Relaxed structures: I4/mmm Ba4As2O(001) on Fd-3m Si(100)

5 cells of Ba4As2O(001) on 9 of Si(100), with [120] along [011]; the film is strained by +0.3% and +0.3% in the plane and +0.0% along its normal. The learned potential PET-MAD placed the film on the substrate, for up to three pairs of terminations. DFT then relaxed up to 6 Å on each side of the interface, with the rest of the substrate held and the rest of the film rigid, and the same atoms of each slab alone.

The interface (30 As, 60 Ba, 18 H, 15 O and 153 Si atoms), relaxed in r2SCAN+rVV10:
276
Lattice="11.5209 0 0 0 11.5209 0 0 0 61.44" pbc="T T F"
H 1.923 1.66 6.702
H 5.763 1.66 6.702
H 9.603 1.66 6.702
H 1.923 5.5 6.702
H 5.763 5.5 6.702
H 9.603 5.5 6.702
H 1.923 9.34 6.702
H 5.763 9.34 6.702
H 9.603 9.34 6.702
H 1.915 3.691 7.852
H 5.755 3.691 7.852
H 9.595 3.691 7.852
H 1.915 7.531 7.852
H 5.755 7.531 7.852
H 9.595 7.531 7.852
H 1.915 11.371 7.852
H 5.755 11.371 7.852
H 9.595 11.371 7.852
Si 1.92 2.223 8.076
Si 5.76 2.223 8.076
Si 9.6 2.223 8.076
Si 1.92 6.063 8.076
Si 5.76 6.063 8.076
Si 9.6 6.063 8.076
Si 1.92 9.904 8.076
Si 5.76 9.904 8.076
Si 9.6 9.904 8.076
Si 3.839 1.896 9.367
Si 7.679 1.896 9.367
Si 11.52 1.896 9.367
Si 3.839 5.736 9.367
Si 7.679 5.736 9.367
Si 11.52 5.736 9.367
Si 3.839 9.576 9.367
Si 7.679 9.576 9.367
Si 11.52 9.576 9.367
Si 0 3.818 10.723
Si 3.841 3.818 10.723
Si 7.681 3.818 10.723
Si 0 7.658 10.723
Si 3.841 7.658 10.723
Si 7.681 7.658 10.723
Si 0 11.498 10.723
Si 3.841 11.498 10.723
Si 7.681 11.498 10.723
Si 1.92 0.002 12.079
Si 5.76 0.002 12.079
Si 9.6 0.002 12.079
Si 1.92 3.842 12.079
Si 5.76 3.842 12.079
Si 9.6 3.842 12.079
Si 1.92 7.683 12.079
Si 5.76 7.683 12.079
Si 9.6 7.683 12.079
Si 1.92 1.92 13.434
Si 5.76 1.92 13.434
Si 9.601 1.92 13.434
Si 1.92 5.76 13.434
Si 5.76 5.76 13.434
Si 9.601 5.76 13.434
Si 1.92 9.601 13.434
Si 5.76 9.601 13.434
Si 9.601 9.601 13.434
Si 0 1.92 14.792
Si 3.84 1.92 14.792
Si 7.681 1.92 14.792
Si 0 5.76 14.792
Si 3.84 5.76 14.792
Si 7.681 5.76 14.792
Si 0 9.601 14.792
Si 3.84 9.601 14.792
Si 7.681 9.601 14.792
Si 0 0 16.149
Si 3.84 0 16.149
Si 7.681 0 16.149
Si 0 3.84 16.149
Si 3.84 3.84 16.149
Si 7.681 3.84 16.149
Si 0 7.681 16.149
Si 3.84 7.681 16.149
Si 7.681 7.681 16.149
Si 1.92 0 17.507
Si 5.76 0 17.507
Si 9.601 0 17.507
Si 1.92 3.84 17.507
Si 5.76 3.84 17.507
Si 9.601 3.84 17.507
Si 1.92 7.681 17.507
Si 5.76 7.681 17.507
Si 9.601 7.681 17.507
Si 1.92 1.92 18.865
Si 5.76 1.92 18.865
Si 9.601 1.92 18.865
Si 1.92 5.76 18.865
Si 5.76 5.76 18.865
Si 9.601 5.76 18.865
Si 1.92 9.601 18.865
Si 5.76 9.601 18.865
Si 9.601 9.601 18.865
Si 0 1.92 20.223
Si 3.84 1.92 20.223
Si 7.681 1.92 20.223
Si 0 5.76 20.223
Si 3.84 5.76 20.223
Si 7.681 5.76 20.223
Si 0 9.601 20.223
Si 3.84 9.601 20.223
Si 7.681 9.601 20.223
Si 0 0 21.581
Si 3.84 0 21.581
Si 7.681 0 21.581
Si 0 3.84 21.581
Si 3.84 3.84 21.581
Si 7.681 3.84 21.581
Si 0 7.681 21.581
Si 3.84 7.681 21.581
Si 7.681 7.681 21.581
Si 1.92 0 22.938
Si 5.76 0 22.938
Si 9.601 0 22.938
Si 1.92 3.84 22.938
Si 5.76 3.84 22.938
Si 9.601 3.84 22.938
Si 1.92 7.681 22.938
Si 5.76 7.681 22.938
Si 9.601 7.681 22.938
Si 1.92 1.92 24.296
Si 5.76 1.92 24.296
Si 9.601 1.92 24.296
Si 1.92 5.76 24.296
Si 5.76 5.76 24.296
Si 9.601 5.76 24.296
Si 1.92 9.601 24.296
Si 5.76 9.601 24.296
Si 9.601 9.601 24.296
Si 0.002 1.804 25.635
Si 7.666 5.74 25.637
Si 0.002 5.808 25.627
Si 7.675 9.517 25.647
Si 0.02 9.679 25.633
Si 7.698 1.905 25.687
Si 3.838 1.999 25.653
Si 3.833 5.731 25.697
Si 3.836 9.681 25.694
Si 0.011 3.781 26.823
Si 7.721 3.865 27.037
Si 7.647 7.604 27.044
Si 3.797 7.704 26.99
Si 11.476 7.79 26.982
Si 7.734 11.429 26.968
Si 3.838 0.154 27.067
Si 3.955 3.822 27.155
Si 0.033 11.488 27.171
Si 5.854 0.148 28.321
Si 1.867 3.816 28.292
Si 9.72 3.813 28.275
Si 5.673 7.59 28.383
Si 9.589 7.633 28.378
Si 1.914 7.984 28.368
Si 9.552 11.341 28.47
Si 1.96 0.3 28.582
Si 5.953 3.85 28.61
Si 0.94 5.903 28.583
Si 4.992 9.703 29.1
Si 9.458 1.894 29.626
Si 10.372 5.759 29.57
Si 6.956 1.755 29.744
Si 0.663 2.361 29.758
Si 8.929 9.325 29.84
Si 2.767 9.851 29.771
Si 6.049 5.841 29.942
Ba 3.89 2.409 30.825
Ba 11.354 11.218 31.223
Ba 8.315 4.304 31.478
Ba 1.725 6.777 31.501
Ba 6.352 8.794 31.628
As 6.749 1.214 32.077
As 0.851 3.074 32.098
As 4.935 5.601 32.102
As 9.767 8.448 32.067
As 2.734 9.925 32.166
Ba 9.694 2.145 34.163
Ba 10.846 5.602 34.261
O 8.546 4.468 34.39
Ba 8.453 10.4 34.428
Ba 4.965 11.389 34.381
Ba 1.624 0.996 34.529
Ba 6.169 3.33 34.523
Ba 2.779 4.415 34.452
Ba 7.442 6.822 34.484
Ba 3.905 7.89 34.548
Ba 0.373 9.082 34.53
O 1.573 6.735 34.574
O 6.226 9.084 34.631
O 10.815 11.434 34.721
O 3.898 2.155 34.884
As 7.352 1.025 36.73
As 0.439 3.33 36.73
As 5.048 5.634 36.73
As 9.656 7.938 36.73
As 2.744 10.242 36.73
Ba 3.896 2.178 37.408
Ba 8.504 4.482 37.408
Ba 1.592 6.786 37.408
Ba 6.2 9.09 37.408
Ba 10.808 11.394 37.408
Ba 7.352 1.025 39.989
Ba 0.439 3.33 39.989
Ba 5.048 5.634 39.989
Ba 9.656 7.938 39.989
Ba 2.744 10.242 39.989
As 3.896 2.178 40.668
As 8.504 4.482 40.668
As 1.592 6.786 40.668
As 6.2 9.09 40.668
As 10.808 11.394 40.668
Ba 1.592 1.025 43.008
O 7.352 1.025 43.008
Ba 9.656 2.178 43.008
O 0.439 3.33 43.008
Ba 6.2 3.33 43.008
Ba 2.744 4.482 43.008
O 5.048 5.634 43.008
Ba 10.808 5.634 43.008
Ba 7.352 6.786 43.008
Ba 3.896 7.938 43.008
O 9.656 7.938 43.008
Ba 0.439 9.09 43.008
O 2.744 10.242 43.008
Ba 8.504 10.242 43.008
Ba 5.048 11.394 43.008
As 3.896 2.178 45.349
As 8.504 4.482 45.349
As 1.592 6.786 45.349
As 6.2 9.09 45.349
As 10.808 11.394 45.349
Ba 7.352 1.025 46.027
Ba 0.439 3.33 46.027
Ba 5.048 5.634 46.027
Ba 9.656 7.938 46.027
Ba 2.744 10.242 46.027
Ba 3.896 2.178 48.608
Ba 8.504 4.482 48.608
Ba 1.592 6.786 48.608
Ba 6.2 9.09 48.608
Ba 10.808 11.394 48.608
As 7.352 1.025 49.286
As 0.439 3.33 49.286
As 5.048 5.634 49.286
As 9.656 7.938 49.286
As 2.744 10.242 49.286
Ba 1.592 1.023 51.77
Ba 9.655 2.179 51.768
Ba 6.2 3.327 51.77
Ba 2.742 4.484 51.768
Ba 10.809 5.631 51.77
Ba 7.35 6.788 51.768
Ba 3.896 7.935 51.77
Ba 0.438 9.092 51.768
Ba 8.505 10.24 51.77
Ba 5.046 11.396 51.768
O 3.899 2.179 52.172
O 8.508 4.484 52.172
O 1.595 6.788 52.172
O 6.204 9.092 52.172
O 10.812 11.396 52.172
As 7.354 1.017 54.007
As 0.442 3.321 54.007
As 5.05 5.625 54.007
As 9.658 7.929 54.007
As 2.746 10.234 54.007
Ba 3.889 2.188 54.736
Ba 8.497 4.492 54.736
Ba 1.585 6.796 54.736
Ba 6.193 9.101 54.736
Ba 10.802 11.405 54.736

The strained slab of I4/mmm Ba4As2O(001) alone (30 As, 60 Ba and 15 O atoms), relaxed in r2SCAN+rVV10:
105
Lattice="11.5209 0 0 0 11.5209 0 0 0 38.4" pbc="T T F"
Ba 3.873 2.24 7.526
Ba 8.484 4.551 7.528
Ba 1.571 6.847 7.529
Ba 6.17 9.152 7.531
Ba 10.768 11.45 7.527
As 7.329 1.074 8.206
As 0.415 3.384 8.206
As 5.024 5.686 8.206
As 9.631 7.99 8.206
As 2.722 10.291 8.206
O 3.872 2.234 10.077
O 8.481 4.539 10.08
O 1.569 6.841 10.081
O 6.175 9.146 10.085
O 10.782 11.449 10.079
Ba 1.568 1.078 10.437
Ba 9.63 2.234 10.446
Ba 6.176 3.384 10.441
Ba 2.715 4.535 10.448
Ba 10.785 5.688 10.447
Ba 7.327 6.842 10.448
Ba 0.415 9.147 10.444
Ba 5.021 11.448 10.447
Ba 3.872 7.988 10.451
Ba 8.479 10.297 10.452
As 7.327 1.08 12.924
As 0.415 3.384 12.924
As 5.023 5.689 12.924
As 9.631 7.993 12.924
As 2.719 10.297 12.924
Ba 3.871 2.232 13.602
Ba 8.479 4.536 13.602
Ba 1.567 6.841 13.602
Ba 6.175 9.145 13.602
Ba 10.783 11.449 13.602
Ba 7.327 1.08 16.183
Ba 0.415 3.384 16.183
Ba 5.023 5.689 16.183
Ba 9.631 7.993 16.183
Ba 2.719 10.297 16.183
As 3.871 2.232 16.861
As 8.479 4.536 16.861
As 1.567 6.841 16.861
As 6.175 9.145 16.861
As 10.783 11.449 16.861
Ba 1.567 1.08 19.202
O 7.327 1.08 19.202
Ba 9.631 2.232 19.202
O 0.415 3.384 19.202
Ba 6.175 3.384 19.202
Ba 2.719 4.536 19.202
O 5.023 5.689 19.202
Ba 10.783 5.689 19.202
Ba 7.327 6.841 19.202
Ba 3.871 7.993 19.202
O 9.631 7.993 19.202
Ba 0.415 9.145 19.202
O 2.719 10.297 19.202
Ba 8.479 10.297 19.202
Ba 5.023 11.449 19.202
As 3.871 2.232 21.542
As 8.479 4.536 21.542
As 1.567 6.841 21.542
As 6.175 9.145 21.542
As 10.783 11.449 21.542
Ba 7.327 1.08 22.22
Ba 0.415 3.384 22.22
Ba 5.023 5.689 22.22
Ba 9.631 7.993 22.22
Ba 2.719 10.297 22.22
Ba 3.871 2.232 24.801
Ba 8.479 4.536 24.801
Ba 1.567 6.841 24.801
Ba 6.175 9.145 24.801
Ba 10.783 11.449 24.801
As 7.327 1.08 25.48
As 0.415 3.384 25.48
As 5.023 5.689 25.48
As 9.631 7.993 25.48
As 2.719 10.297 25.48
Ba 1.567 1.077 27.964
Ba 9.63 2.234 27.962
Ba 6.176 3.382 27.964
Ba 2.717 4.538 27.962
Ba 10.784 5.686 27.964
Ba 7.326 6.843 27.962
Ba 3.871 7.99 27.964
Ba 0.413 9.147 27.962
Ba 8.48 10.294 27.964
Ba 5.021 11.451 27.962
O 3.874 2.234 28.365
O 8.483 4.538 28.365
O 1.57 6.843 28.365
O 6.179 9.147 28.365
O 10.787 11.451 28.365
As 7.329 1.072 30.2
As 0.417 3.376 30.2
As 5.025 5.68 30.2
As 9.633 7.984 30.2
As 2.721 10.288 30.2
Ba 3.864 2.243 30.929
Ba 8.473 4.547 30.929
Ba 1.56 6.851 30.929
Ba 6.168 9.155 30.929
Ba 10.777 11.46 30.929
